Relaxed surfaces of ZnB2O4 (I-4)

Miller indices refer to the conventional cell with roughly a = 4.2 Å, c = 6.4 Å. A slab's termination, or an adsorbate's site, needn't be the most stable one. Unless it was free, the lattice is the bulk crystal's, which may come from another functional.

A (101) slab (8 B, 16 O and 4 Zn atoms), relaxed in r2SCAN with the first 11 atoms held:
28
Lattice="4.2016 0 0 -2.1008 3.8998 0 0 0 26.8567" pbc="T T F"
O 1.466 0.373 11.04
B 0 3.021 11.484
O -1.048 1.991 11.58
Zn 0 0.505 12.369
O 0.635 3.143 12.807
O 1.048 0.412 14.05
B 0 3.273 14.139
O -0.635 2.009 14.58
B 0 0.757 15.024
O 1.052 3.628 15.12
Zn 2.101 2.141 15.909
O 3.342 1.124 7.041
B 4.141 0.084 7.401
O 1.536 2.692 7.495
O 1.229 0.297 7.826
B 2.206 1.43 7.877
Zn 0.008 2.758 8.892
O 2.733 1.501 9.251
O 1.058 2.673 10.494
B 2.104 1.63 10.641
O 0.65 0.874 16.298
O -1.025 2.091 17.505
B 0.011 1.061 17.691
O 1.483 3.711 18.131
O 1.088 1.415 18.608
B 2.172 2.443 18.599
Zn -0.045 3.75 19.386
O 2.799 2.534 19.837

A (110) slab (16 B, 32 O and 8 Zn atoms), relaxed in r2SCAN:
56
Lattice="5.9419 0 0 0 6.5713 0 0 0 25.8239" pbc="T T F"
O 0.569 3.399 6.512
B 0.915 4.421 7.148
Zn 5.508 2.041 7.323
O 5.194 0.203 7.644
O 3.613 2.27 7.683
O 1.333 5.447 7.758
Zn 3.283 0.392 8.381
B 0.307 6.475 8.541
O 1.266 1.036 8.704
B 3.473 3.157 8.704
O 4.271 4.267 8.75
O 2.563 2.863 9.708
O 5.818 5.855 9.747
B 1.451 1.874 9.93
B 4.571 5.069 9.932
O 3.412 6.016 10.13
O 0.236 2.535 10.273
O 1.844 1.021 11.075
O 4.743 4.264 11.132
B 3.021 0.196 11.358
Zn 0.033 0.31 11.442
B 5.936 3.415 11.409
Zn 2.99 3.502 11.552
O 4.173 1.048 11.736
O 1.184 4.243 11.713
O 2.697 5.887 12.521
O 5.627 2.655 12.671
B 1.473 5.105 12.856
B 4.468 1.82 12.968
O 0.315 5.94 13.153
O 3.245 2.601 13.302
O 4.758 0.958 14.11
O 1.769 4.333 14.088
Zn 2.952 0.216 14.271
B 0.006 0.129 14.415
Zn 5.909 3.595 14.382
B 2.921 3.482 14.466
O 1.199 0.979 14.691
O 4.098 4.306 14.749
O 5.706 5.821 15.551
O 2.53 2.73 15.694
B 1.371 1.783 15.892
B 4.491 5.16 15.893
O 0.124 2.57 16.077
O 3.379 6.149 16.116
O 1.671 0.981 17.074
O 4.676 4.321 17.12
B 2.468 6.442 17.12
B 5.635 3.189 17.283
Zn 2.659 3.678 17.442
O 4.609 2.162 18.066
O 2.329 5.556 18.141
O 0.748 3.489 18.18
Zn 0.434 5.326 18.5
B 5.027 1.135 18.676
O 5.373 0.114 19.312

A (112) slab (10 B, 20 O and 5 Zn atoms), relaxed in r2SCAN with the first 14 atoms held:
35
Lattice="4.4297 0 0 0 5.9419 0 0 0 24.9683" pbc="T T F"
O 2.466 1.778 11.377
O 0.258 5.647 11.387
O 4.295 3.266 11.821
O 2.07 4.164 11.815
Zn 2.881 0 12.151
B 2.881 2.971 12.151
B 0.667 4.456 12.151
O 2.695 2.676 13.591
O 0.473 4.749 13.581
O 2.303 0.295 14.024
O 0.077 1.193 14.019
B 0.889 0 14.355
B 3.104 1.485 14.355
Zn 0.889 2.971 14.355
O 2.388 2.018 6.922
O 0.081 5.692 6.95
Zn 1.82 0.299 7.27
O 2.757 4.286 7.511
B 2.449 2.947 7.83
B 3.96 4.92 7.85
O 2.254 2.72 9.225
O 0.007 4.763 9.169
O 1.834 0.324 9.57
O 4.059 1.222 9.618
B 2.641 1.463 9.938
B 0.46 0.039 9.952
Zn 0.429 3.003 9.955
O 2.941 1.822 15.779
O 0.725 5.651 15.77
O 0.312 3.355 16.259
B 0.954 4.601 16.612
B 3.851 2.34 16.708
Zn 2.64 0.404 17.618
O 1.768 4.739 17.663
O 3.834 1.783 17.92

A (103) slab (12 B, 24 O and 6 Zn atoms), relaxed in r2SCAN with the first 16 atoms held:
42
Lattice="4.2016 0 0 -2.1008 7.1074 0 0 0 25.3115" pbc="T T F"
O 3.149 0.258 10.572
O 2.736 3.245 10.855
Zn 0 4.557 11.104
O -1.048 6.239 11.16
B 2.101 0.072 11.589
O 1.466 1.378 11.828
B 2.101 2.694 12.075
O 1.048 3.64 12.515
O 0.635 6.626 12.797
Zn 0 0.831 13.046
O 3.153 2.513 13.102
B 0 3.453 13.531
O -0.635 4.76 13.77
B 0 6.076 14.017
O -1.052 7.021 14.457
O 0.635 2.901 14.739
O 1.771 6.575 6.797
O 0.542 3.487 6.947
Zn 1.886 4.738 7.058
B 4.091 0.302 7.777
O 3.542 1.593 7.921
B -0.021 3.032 8.098
O -1.14 3.925 8.575
O -1.444 6.988 8.934
Zn 2.075 1.252 9.167
O 0.975 2.859 9.29
B 2.065 3.788 9.599
O 1.458 5.116 9.894
B 2.105 6.416 10.124
Zn 2.064 4.222 14.781
O 1.049 5.895 15.049
B 2.111 6.844 15.466
O 3.582 1.035 15.767
B -0.011 2.329 15.95
O 3.179 3.309 16.418
O -1.49 6.229 16.675
O 1.117 2.225 16.999
Zn 2.042 0.479 17.131
B 2.006 3.31 17.141
B 1.771 5.779 17.675
O 1.614 4.4 17.825
O 1.011 6.637 18.322

A (121) slab (12 B, 24 O and 6 Zn atoms), relaxed in r2SCAN with the first 16 atoms held:
42
Lattice="4.4297 0 0 1.5482 7.2479 0 0 0 24.7321" pbc="T T F"
Zn 4.43 1.218 10.536
O 1.181 4.024 10.583
B 4.207 3.837 10.987
B 3.985 6.456 11.439
O 5.399 6.878 11.573
O 4.014 2.652 11.84
O 3.798 5.021 11.76
Zn 1.993 4.446 12.342
O 1.626 0.003 12.39
B 1.77 7.065 12.794
B 4.43 2.436 13.246
O 1.414 2.858 13.379
O 4.243 1.001 13.567
O 1.577 5.88 13.647
Zn 2.437 0.426 14.149
O 3.618 3.231 14.196
O 3.186 4.707 6.903
B 2.047 4.71 7.511
O 5.656 5.914 7.679
O 1.415 0.267 7.972
B 1.669 7.158 8.081
O 1.486 3.67 8.278
Zn 4.166 4.926 8.51
O 3.652 0.728 8.773
B 2.211 0.555 9.12
B 1.977 3.236 9.579
O 3.403 3.616 9.781
O 1.781 1.789 9.862
O 3.599 6.643 10.047
B 2.23 3.076 14.566
B 1.94 5.644 15.023
O 3.286 6.199 15.245
O 1.799 4.234 15.361
O 2.001 1.89 15.506
O 5.475 6.421 15.972
Zn 4.501 3.536 16.084
B 4.179 5.883 16.285
B 2.645 1.556 16.726
O 3.891 2.008 17.011
O 3.966 4.989 17.211
Zn 0.347 0.31 17.254
O 2.137 0.602 17.532

A (213) slab (16 B, 32 O and 8 Zn atoms), relaxed in r2SCAN with the first 21 atoms held:
56
Lattice="4.4297 0 0 1.9926 9.1813 0 0 0 25.0249" pbc="T T F"
O 2.25 7.491 10.436
B 4.874 4.71 10.535
O 4.063 5.95 10.496
O 2.466 0.325 10.924
B 2.659 6.152 10.892
Zn 4.874 7.595 11.248
O 4.295 1.663 11.712
O 2.07 2.537 11.922
O 4.687 4.078 11.862
B 2.881 1.297 11.962
B 0.667 2.739 12.318
O 2.466 6.093 12.35
Zn 2.881 4.181 12.675
O 4.295 7.431 13.138
O 2.695 0.665 13.289
O 2.07 8.305 13.348
B 2.881 7.066 13.388
B 5.096 8.508 13.744
O 4.903 2.68 13.776
Zn 0.889 0.768 14.101
O 2.303 4.018 14.564
O 3.814 2.688 7.559
O 4.206 5.108 7.562
O 1.626 3.58 7.66
B 2.538 2.586 8
B 4.62 3.802 8.036
Zn 4.614 6.91 7.963
O 2.077 7.171 8.032
Zn 2.425 5.262 8.333
O 2.14 1.612 8.895
O 3.871 8.411 8.881
O 4.071 0.169 9.069
B 2.423 8.106 9.105
B 2.682 0.324 9.445
O 4.483 3.726 9.52
Zn 0.429 1.811 9.871
O 1.856 5.093 10.251
O 4.495 4.885 14.737
O 2.702 6.424 14.726
B 0.896 3.621 14.852
B 3.115 5.017 15.189
O 4.887 8.441 15.185
Zn 5.262 6.536 15.346
O 0.315 0.616 15.95
O 0.73 3.043 16.097
B 3.381 0.224 16.318
O 2.53 1.416 16.437
O 2.959 5.018 16.666
B 1.092 1.659 16.752
Zn 3.584 2.803 17.377
B 3.398 6.103 17.414
O 4.785 6.289 17.446
O 5.33 8.599 17.523
B 5.691 7.355 17.748
O 2.56 6.957 18.043
O 0.68 1.853 18.058

A (102) slab (16 B, 32 O and 8 Zn atoms), relaxed in r2SCAN with the first 26 atoms held:
56
Lattice="4.2016 0 0 0 10.6674 0 0 0 23.5102" pbc="T T F"
B 2.101 1.012 9.809
O 1.466 2.34 9.806
B 2.101 3.679 9.809
O 0.635 7.677 9.804
Zn 2.101 9.013 9.809
O 1.048 4.689 10.07
O 3.153 3.688 10.852
O 2.736 0.689 11.098
Zn 0 2.024 11.103
B 0 4.691 11.103
O 3.566 6.019 11.1
B 0 7.358 11.103
O 3.149 8.368 11.364
O 1.052 7.367 12.146
B 2.101 0.369 12.398
O 0.635 4.367 12.392
Zn 2.101 5.703 12.398
B 2.101 8.37 12.398
O 1.466 9.698 12.394
O 1.048 1.379 12.658
O 3.153 0.378 13.441
B 0 1.381 13.692
O 3.566 2.709 13.688
B 0 4.048 13.692
O 2.736 8.046 13.686
Zn 0 9.382 13.692
O 1.811 3.259 6.483
Zn 2.028 1.461 7.142
O 0.529 0.373 7.185
O 1.501 5.571 7.199
B 2.044 4.221 7.311
O 1.16 7.927 7.54
B 1.977 6.862 7.569
O 3.254 6.936 8.068
B 0.029 0.05 8.428
B 0.038 8.077 8.435
O 2.757 4.05 8.525
O 3.572 9.307 8.496
Zn 0 5.362 8.612
O 3.125 1.025 8.776
O 1.047 0.011 9.58
O 3.152 5.083 13.922
O 1.041 4.088 14.751
O 0.592 0.985 15
B 2.15 5.048 15.022
O 1.486 6.422 15.025
B 2.121 7.722 15.003
Zn 2.091 2.533 15.344
O 1.118 8.759 15.315
O 3.254 7.76 16.017
B 4.131 8.852 16.032
B 3.881 0.71 16.073
Zn 4.164 5.865 16.053
O 2.715 4.74 16.264
O 3.75 10.04 16.508
O 3.098 1.621 16.593

A (100) slab (10 B, 20 O and 5 Zn atoms), relaxed in r2SCAN:
35
Lattice="4.2016 0 0 0 6.5713 0 0 0 24.4399" pbc="T T F"
O 3.63 5.797 7.003
O 1.219 4.213 7.438
B 0.024 4.946 7.879
Zn 2.146 6.341 7.954
B 2.01 3.533 8.292
O 3.301 3.909 8.567
O 1.488 2.472 9.049
O 0.659 5.748 9.102
O 3.143 0.825 9.476
B 0.008 0.007 10.099
B 2.12 1.621 10.113
Zn 0.013 3.239 10.163
O 1.042 0.864 10.754
O 2.731 2.459 11.166
O 3.563 5.751 11.174
O 1.049 4.112 11.586
Zn 2.101 0.019 12.22
B 2.101 3.288 12.22
B 0 4.944 12.22
O 3.153 4.112 12.854
O 1.47 2.459 13.274
O 0.639 5.751 13.266
O 3.159 0.864 13.685
B 4.193 0.007 14.341
B 2.081 1.621 14.327
Zn 4.188 3.239 14.277
O 1.058 0.825 14.964
O 3.543 5.748 15.338
O 2.714 2.472 15.391
O 0.901 3.909 15.873
B 2.191 3.533 16.148
Zn 2.056 6.341 16.486
B 4.178 4.946 16.561
O 2.983 4.213 17.002
O 0.571 5.797 17.437

A (211) slab (12 B, 24 O and 6 Zn atoms), relaxed in r2SCAN with the first 18 atoms held:
42
Lattice="4.4297 0 0 -1.5482 7.2479 0 0 0 24.6916" pbc="T T F"
Zn 2.881 6.03 10.451
O 1.076 6.848 10.495
O 2.853 1.987 10.583
O 1.256 3.837 10.774
B 2.659 3.411 10.903
B 2.437 0.792 11.355
O 1.023 0.973 11.759
Zn 0.444 2.802 12.258
O 3.068 3.62 12.302
O -1.132 6.007 12.39
O 3.249 0.61 12.581
B 0.222 0.183 12.71
B 2.881 4.812 13.161
O 1.468 4.993 13.566
O 0.631 0.392 14.108
Zn 0.889 6.822 14.064
O 0.86 2.779 14.196
O -0.737 4.63 14.387
O 3.255 3.031 7.095
O 0.506 1.247 7.158
B -0.055 2.524 7.511
B 0.002 0.313 8.015
O 3.061 0.213 8.182
Zn 2.319 2.089 8.461
O 0.625 2.924 8.685
O 0.954 5.225 8.82
O -0.731 6.915 8.909
B 0.727 6.568 9.059
B 0.455 4.109 9.535
O 3.471 4.23 9.989
B 0.658 4.182 14.466
B 0.474 1.572 14.992
O 3.498 1.773 15.451
Zn 2.798 3.539 15.781
O 1.035 4.387 15.948
O 1.293 6.729 15.953
O 1.292 1.382 16.222
B 2.69 0.946 16.437
B 0.608 5.642 16.496
O -0.426 5.709 17.32
Zn 0.343 0.17 17.588
O 3.111 1.004 17.758

A (301) slab (16 B, 32 O and 8 Zn atoms), relaxed in r2SCAN with the first 23 atoms held:
56
Lattice="4.2016 0 0 -2.1008 10.0783 0 0 0 25.579" pbc="T T F"
B 2.101 8.034 10.565
Zn 0 9.64 10.907
O 1.052 7.104 11.016
O 1.048 3.717 11.143
O -0.635 5.398 11.079
B 2.101 2.776 11.592
O -1.466 8.613 11.76
B 0 4.382 11.935
Zn 2.101 5.989 12.277
O 1.466 1.747 12.449
O 3.153 3.452 12.386
O 3.149 0.066 12.513
B 2.101 9.202 12.962
O 0.635 4.961 13.13
B 2.101 0.731 13.304
Zn 0 2.338 13.647
O 1.466 8.174 13.819
O -1.048 9.879 13.756
O -1.052 6.493 13.883
B 0 5.551 14.332
O 2.736 1.31 14.5
B 2.101 7.158 14.674
Zn 0 8.765 15.017
O -0.592 6.337 6.991
O 1.196 4.68 7.076
B 0.009 5.316 7.654
B 1.991 3.837 7.766
O 3.282 4.16 8.11
Zn 2.154 6.643 8.087
O 1.481 2.655 8.321
O 3.295 1.04 8.435
O 0.639 5.831 9.036
B 4.097 0.211 9.147
B 2.165 1.632 9.099
O 1.183 0.557 9.474
Zn -0.008 3.273 9.573
O 1.485 9.107 9.686
O -1.063 7.389 9.763
B 0.002 6.434 10.209
O 2.718 2.186 10.369
O 1.067 6.23 15.119
O 1.038 2.847 15.186
O -0.64 4.558 15.189
B 2.077 1.914 15.71
O -1.471 7.767 15.876
B 0.021 3.503 16.087
Zn 2.027 4.832 16.341
O 1.431 0.905 16.528
O 3.125 2.602 16.462
O 0.958 9.122 16.653
B 2.235 8.679 16.861
O 0.617 4.024 17.238
B -0.002 9.999 17.558
Zn -0.032 1.458 17.803
O -1.148 9.116 17.83
O 2.723 0.572 18.571
